Relaxed point defects in PtGe4 (Ccce)

Each is one defect in a periodic cell, named by the atoms that it adds and removes. Nearby atoms may have rearranged, and its site needn't be the most stable one. Unless it was free, the lattice is the bulk crystal's, which may come from another functional.

Sb in place of one Pt atom (Ge48Pt11Sb), relaxed in r2SCAN:
60
Lattice="0 -10.2994 0 8.8419 5.1497 5.8546 17.6837 0 23.4184" pbc="T T T"
Ge 2.179 -6.224 2.449
Ge 4.915 -6.381 3.473
Ge 3.881 -3.952 3.481
Pt 5.91 -2.591 4.377
Ge 4.961 -9.102 5.301
Ge 6.805 -6.447 5.264
Ge 6.663 -1.074 6.333
Ge 4.921 -3.961 6.383
Ge 7.898 1.189 6.404
Pt 5.92 -7.725 7.318
Sb 8.842 -2.575 7.318
Ge 7.898 -6.339 8.233
Ge 9.786 1.189 8.233
Ge 6.663 -4.076 8.304
Ge 10.879 3.852 9.373
Ge 9.879 -4.12 9.541
Ge 7.805 -1.03 9.541
Pt 8.842 -7.725 10.247
Pt 11.774 -2.591 10.26
Ge 9.813 -1.194 11.185
Ge 10.841 1.211 11.158
Ge 12.769 3.918 11.164
Ge 9.792 -6.385 12.288
Ge 10.814 -3.976 12.287
Ge 12.752 -1.222 12.264
Pt 11.807 -7.725 13.173
Ge 13.763 -6.338 14.108
Ge 12.752 -3.928 14.082
Ge 10.814 -1.174 14.059
Ge 15.647 -3.852 15.227
Ge 13.802 -1.198 15.19
Ge 12.769 1.232 15.182
Pt 14.752 2.591 16.114
Ge 13.757 -3.918 17.018
Ge 15.685 -1.211 17.012
Ge 16.712 1.194 17.04
Ge 13.774 -9.077 18.118
Ge 15.712 -6.324 18.142
Ge 16.733 -3.914 18.143
Pt 14.719 -2.575 19.027
Pt 17.684 2.575 19.027
Ge 15.712 -9.125 19.913
Ge 18.634 -3.914 19.912
Ge 16.733 -1.236 19.912
Ge 16.712 -6.343 21.015
Ge 19.683 -1.211 21.043
Ge 18.655 1.194 21.015
Pt 20.615 2.591 21.941
Pt 17.684 -2.575 21.953
Ge 18.721 -6.18 22.66
Ge 19.721 -3.852 22.827
Ge 21.565 -1.198 22.865
Ge 19.863 1.074 23.897
Ge 21.605 3.961 23.947
Ge 18.627 -1.189 23.967
Pt 20.606 -2.575 24.882
Ge 22.616 -1.222 25.791
Ge 21.605 1.188 25.817
Ge 24.527 1.211 26.897
Ge 25.488 -4.12 28.514

Sb in place of one Ge atom (Ge47Pt12Sb), relaxed in r2SCAN:
60
Lattice="0 -10.2994 0 8.8419 5.1497 5.8546 17.6837 0 23.4184" pbc="T T T"
Ge 1.998 -6.333 2.353
Ge 4.953 -6.363 3.481
Ge 3.917 -3.947 3.49
Pt 5.901 -2.57 4.384
Ge 4.945 -9.074 5.285
Ge 6.859 -6.353 5.293
Ge 7.888 -3.932 5.292
Ge 4.913 -3.936 6.392
Ge 6.839 -1.196 6.41
Ge 7.87 1.22 6.4
Pt 5.893 -7.717 7.313
Pt 8.828 -2.535 7.286
Ge 7.878 -6.367 8.216
Ge 6.812 -3.918 8.193
Ge 9.778 1.213 8.196
Ge 7.877 -1.199 9.341
Sb 9.771 -4.048 9.353
Ge 10.924 3.748 9.401
Pt 8.842 -7.743 10.249
Pt 11.815 -2.549 10.251
Ge 9.797 -1.203 11.151
Ge 10.841 1.205 11.164
Ge 12.788 3.938 11.187
Ge 9.794 -6.367 12.287
Ge 10.842 -3.932 12.306
Ge 12.743 -1.208 12.277
Pt 11.786 -7.72 13.183
Ge 13.776 -6.353 14.08
Ge 12.762 -3.931 14.085
Ge 10.831 -1.201 14.076
Ge 15.69 -3.937 15.189
Ge 13.776 -1.205 15.189
Ge 12.747 1.216 15.197
Pt 14.734 2.584 16.093
Ge 13.778 -3.933 16.997
Ge 15.68 -1.251 16.986
Ge 16.602 1.194 17.126
Ge 13.768 -9.087 18.124
Ge 15.699 -6.339 18.12
Ge 16.733 -3.931 18.135
Pt 14.743 -2.564 19.02
Pt 17.69 2.588 19.031
Ge 15.698 -9.092 19.945
Ge 18.642 -3.933 19.936
Ge 16.729 -1.213 19.937
Ge 16.729 -6.356 21.047
Ge 19.671 -1.206 21.055
Ge 18.641 1.215 21.051
Pt 20.634 2.584 21.944
Pt 17.684 -2.571 21.954
Ge 18.648 -6.35 22.843
Ge 19.674 -3.933 22.85
Ge 21.589 -1.208 22.855
Ge 19.679 1.22 23.946
Ge 18.64 -1.213 23.968
Ge 21.592 3.944 23.969
Pt 20.632 -2.574 24.871
Ge 22.633 -1.205 25.776
Ge 21.61 1.22 25.764
Ge 24.541 1.214 26.899

One Pt vacancy (Ge48Pt11), relaxed in r2SCAN:
59
Lattice="0 -10.2994 0 8.8419 5.1497 5.8546 17.6837 0 23.4184" pbc="T T T"
Ge 1.832 -6.467 2.232
Ge 4.851 -6.382 3.448
Ge 3.893 -3.945 3.492
Pt 5.925 -2.613 4.402
Ge 6.809 -6.4 5.242
Ge 4.949 -9.094 5.29
Ge 7.873 -3.98 5.441
Ge 4.907 -3.967 6.413
Ge 7.884 1.235 6.414
Ge 7.01 -1.318 6.55
Pt 5.878 -7.725 7.318
Ge 7.01 -3.832 8.086
Ge 7.884 -6.385 8.222
Ge 9.8 1.235 8.222
Ge 9.811 -3.98 9.195
Ge 7.873 -1.17 9.195
Ge 10.875 3.899 9.394
Pt 11.759 -2.613 10.234
Pt 8.842 -7.725 10.258
Ge 9.787 -1.23 11.113
Ge 10.824 1.201 11.146
Ge 12.832 3.917 11.188
Ge 9.801 -6.363 12.283
Ge 10.795 -3.945 12.253
Ge 12.707 -1.248 12.261
Pt 11.787 -7.725 13.173
Ge 13.749 -6.332 14.078
Ge 12.707 -3.902 14.085
Ge 10.795 -1.204 14.093
Ge 15.651 -3.899 15.249
Ge 13.791 -1.205 15.201
Ge 12.832 1.232 15.157
Pt 14.767 2.613 16.089
Ge 13.693 -3.917 17.043
Ge 15.702 -1.201 17
Ge 16.738 1.23 16.968
Ge 13.818 -9.052 18.115
Ge 15.731 -6.354 18.107
Ge 16.724 -3.936 18.138
Pt 14.739 -2.575 19.027
Pt 17.684 2.575 19.027
Ge 15.731 -9.095 19.948
Ge 18.643 -3.936 19.917
Ge 16.724 -1.213 19.917
Ge 16.738 -6.379 21.087
Ge 19.666 -1.201 21.055
Ge 18.629 1.23 21.087
Pt 17.684 -2.575 21.942
Pt 20.601 2.613 21.966
Ge 19.717 -3.899 22.806
Ge 21.576 -1.205 22.854
Ge 18.653 -6.319 23.005
Ge 18.642 -1.235 23.978
Ge 21.618 3.967 23.977
Ge 19.516 1.318 24.114
Pt 20.648 -2.575 24.882
Ge 22.66 -1.248 25.794
Ge 21.618 1.182 25.787
Ge 24.543 1.201 26.909

One Ge vacancy (Ge47Pt12), relaxed in r2SCAN:
59
Lattice="0 -10.2994 0 8.8419 5.1497 5.8546 17.6837 0 23.4184" pbc="T T T"
Ge 1.924 -6.49 2.427
Ge 4.979 -6.343 3.465
Ge 3.91 -3.933 3.488
Pt 5.904 -2.577 4.375
Ge 4.962 -9.076 5.312
Ge 6.864 -6.342 5.301
Ge 7.909 -3.927 5.277
Ge 6.772 -1.139 6.381
Ge 7.906 1.251 6.429
Ge 5.009 -3.923 6.474
Pt 8.772 -2.461 7.199
Pt 5.929 -7.695 7.333
Ge 7.956 -6.313 8.245
Ge 9.852 1.183 8.236
Ge 7.001 -3.897 8.274
Ge 10.828 4.004 9.229
Ge 7.902 -1.234 9.299
Pt 8.862 -7.71 10.242
Pt 11.895 -2.514 10.294
Ge 9.829 -1.268 11.107
Ge 10.823 1.206 11.148
Ge 12.755 3.916 11.127
Ge 10.794 -3.923 12.145
Ge 9.833 -6.352 12.23
Ge 12.779 -1.169 12.315
Pt 11.809 -7.724 13.162
Ge 12.707 -3.917 14.015
Ge 13.756 -6.322 14.08
Ge 10.818 -1.202 14.1
Ge 15.713 -3.945 15.185
Ge 13.763 -1.231 15.191
Ge 12.779 1.204 15.183
Pt 14.722 2.618 16.075
Ge 13.758 -3.957 17.004
Ge 15.654 -1.326 16.993
Ge 16.359 1.165 17.341
Ge 13.734 -9.188 18.075
Ge 15.73 -6.314 18.117
Ge 16.745 -3.927 18.124
Pt 14.703 -2.624 19.039
Pt 17.706 2.589 19.041
Ge 18.662 -3.918 19.926
Ge 16.745 -1.278 19.9
Ge 15.737 -9.162 20.012
Ge 16.723 -6.334 21.036
Ge 19.681 -1.221 21.042
Ge 18.666 1.188 21.022
Pt 20.628 2.554 21.947
Pt 17.679 -2.561 21.953
Ge 18.667 -6.317 22.8
Ge 19.672 -3.933 22.812
Ge 21.578 -1.208 22.852
Ge 18.692 -1.199 24.017
Ge 19.607 1.267 24.037
Ge 21.531 3.845 24.02
Pt 20.68 -2.632 24.85
Ge 22.625 -1.212 25.767
Ge 21.459 1.178 25.864
Ge 24.528 1.215 26.912
